Relaxed surfaces of Ir2SnSeTe2 (P21)

Miller indices refer to the conventional cell with roughly a = 6.3 Å, b = 6.3 Å, c = 6.3 Å, beta = 90.5°. A slab's termination, or an adsorbate's site, needn't be the most stable one. Unless it was free, the lattice is the bulk crystal's, which may come from another functional.

A (001) slab with C added as an adsorbate (1 C, 8 Ir, 4 Se, 4 Sn and 8 Te atoms), relaxed in RPBE with the first 16 atoms held:
25
Lattice="6.4206 0 0 0 6.4378 0 0 0 25.5998" pbc="T T F"
Te 5.405 1.049 5.874
Se 2.257 2.508 5.949
Ir 6.42 3.267 6.786
Ir 3.132 0.274 6.898
Te 0.745 5.69 7.425
Sn 3.942 4.105 7.477
Te 4.068 0.871 9.157
Sn 0.854 2.423 9.16
Ir 6.399 6.387 9.92
Ir 3.262 3.211 9.986
Se 5.654 3.956 10.716
Te 2.406 5.569 10.742
Te 5.616 0.743 12.358
Se 2.444 2.356 12.384
Ir 0.051 3.101 13.114
Ir 3.188 6.363 13.18
Sn 4.061 3.924 13.892
Te 0.832 5.452 13.967
Te 3.825 0.79 15.68
Sn 0.676 2.414 15.662
Ir 3.136 3.225 16.288
Ir 6.212 6.389 16.721
Se 5.393 3.955 17.117
Te 2.255 5.45 17.372
C 5.985 0.783 18.209

A (001) slab with C added as an adsorbate (1 C, 8 Ir, 4 Se, 4 Sn and 8 Te atoms), relaxed in RPBE with the first 16 atoms held:
25
Lattice="6.4206 0 0 0 6.4378 0 0 0 25.5998" pbc="T T F"
Te 5.405 1.049 5.874
Se 2.257 2.508 5.949
Ir 6.42 3.267 6.786
Ir 3.132 0.274 6.898
Te 0.745 5.69 7.425
Sn 3.942 4.105 7.477
Te 4.068 0.871 9.157
Sn 0.854 2.423 9.16
Ir 6.399 6.387 9.92
Ir 3.262 3.211 9.986
Se 5.654 3.956 10.716
Te 2.406 5.569 10.742
Te 5.616 0.743 12.358
Se 2.444 2.356 12.384
Ir 0.051 3.101 13.114
Ir 3.188 6.363 13.18
Sn 4.075 3.905 13.884
Te 0.853 5.464 13.956
Te 3.921 0.545 15.682
Sn 0.513 2.251 15.724
Ir 3.269 3.031 16.302
Ir 6.353 6.066 16.252
C 5.136 3.388 16.73
Te 2.188 5.209 17.324
Se 5.702 4.523 18.165

A (001) slab with C added as an adsorbate (1 C, 8 Ir, 4 Se, 4 Sn and 8 Te atoms), relaxed in RPBE with the first 16 atoms held:
25
Lattice="6.4206 0 0 0 6.4378 0 0 0 25.5998" pbc="T T F"
Te 5.405 1.049 5.874
Se 2.257 2.508 5.949
Ir 6.42 3.267 6.786
Ir 3.132 0.274 6.898
Te 0.745 5.69 7.425
Sn 3.942 4.105 7.477
Te 4.068 0.871 9.157
Sn 0.854 2.423 9.16
Ir 6.399 6.387 9.92
Ir 3.262 3.211 9.986
Se 5.654 3.956 10.716
Te 2.406 5.569 10.742
Te 5.616 0.743 12.358
Se 2.444 2.356 12.384
Ir 0.051 3.101 13.114
Ir 3.188 6.363 13.18
Te 0.846 5.453 13.949
Sn 4.044 3.885 13.97
Sn 0.852 2.19 15.528
Te 3.987 0.636 15.64
Ir 6.395 6.093 16.336
Ir 3.199 3.043 16.385
Te 2.328 5.343 17.338
C 5.707 4.759 17.352
Se 5.241 3.142 17.963

A (001) slab with C added as an adsorbate (1 C, 8 Ir, 4 Se, 4 Sn and 8 Te atoms), relaxed in RPBE with the first 16 atoms held:
25
Lattice="6.4206 0 0 0 6.4378 0 0 0 25.5998" pbc="T T F"
Te 5.405 1.049 5.874
Se 2.257 2.508 5.949
Ir 6.42 3.267 6.786
Ir 3.132 0.274 6.898
Te 0.745 5.69 7.425
Sn 3.942 4.105 7.477
Te 4.068 0.871 9.157
Sn 0.854 2.423 9.16
Ir 6.399 6.387 9.92
Ir 3.262 3.211 9.986
Se 5.654 3.956 10.716
Te 2.406 5.569 10.742
Te 5.616 0.743 12.358
Se 2.444 2.356 12.384
Ir 0.051 3.101 13.114
Ir 3.188 6.363 13.18
Te 0.857 5.466 13.922
Sn 4.05 3.877 14.014
Sn 0.792 2.234 15.591
Te 3.966 0.643 15.652
Ir 6.34 6.119 16.221
Ir 3.194 3.034 16.424
Se 5.406 3.266 17.566
C 6.313 4.939 17.704
Te 2.068 5.088 17.672

A (001) slab with C added as an adsorbate (1 C, 8 Ir, 4 Se, 4 Sn and 8 Te atoms), relaxed in RPBE with the first 16 atoms held:
25
Lattice="6.4206 0 0 0 6.4378 0 0 0 25.5998" pbc="T T F"
Te 5.405 1.049 5.874
Se 2.257 2.508 5.949
Ir 6.42 3.267 6.786
Ir 3.132 0.274 6.898
Te 0.745 5.69 7.425
Sn 3.942 4.105 7.477
Te 4.068 0.871 9.157
Sn 0.854 2.423 9.16
Ir 6.399 6.387 9.92
Ir 3.262 3.211 9.986
Se 5.654 3.956 10.716
Te 2.406 5.569 10.742
Te 5.616 0.743 12.358
Se 2.444 2.356 12.384
Ir 0.051 3.101 13.114
Ir 3.188 6.363 13.18
Sn 4.061 3.874 13.926
Te 0.838 5.433 13.964
Sn 0.609 2.228 15.63
Te 3.919 0.592 15.682
Ir 6.298 6.1 16.245
Ir 3.079 3.005 16.719
Se 5.467 3.868 17.182
Te 2.127 5.455 17.403
C 2.469 2.162 18.1

A (001) slab (8 Ir, 4 Se, 4 Sn and 8 Te atoms), relaxed in RPBE with the first 16 atoms held:
24
Lattice="6.4206 0 0 0 6.4378 0 0 0 25.5998" pbc="T T F"
Te 5.405 1.049 5.874
Se 2.257 2.508 5.949
Ir 6.42 3.267 6.786
Ir 3.132 0.274 6.898
Te 0.745 5.69 7.425
Sn 3.942 4.105 7.477
Te 4.068 0.871 9.157
Sn 0.854 2.423 9.16
Ir 6.399 6.387 9.92
Ir 3.262 3.211 9.986
Se 5.654 3.956 10.716
Te 2.406 5.569 10.742
Te 5.616 0.743 12.358
Se 2.444 2.356 12.384
Ir 0.051 3.101 13.114
Ir 3.188 6.363 13.18
Sn 4.064 3.887 13.941
Te 0.856 5.442 13.944
Sn 0.723 2.21 15.625
Te 3.952 0.623 15.674
Ir 6.341 6.04 16.203
Ir 3.204 3.044 16.309
Se 5.462 3.806 17.15
Te 2.191 5.263 17.225
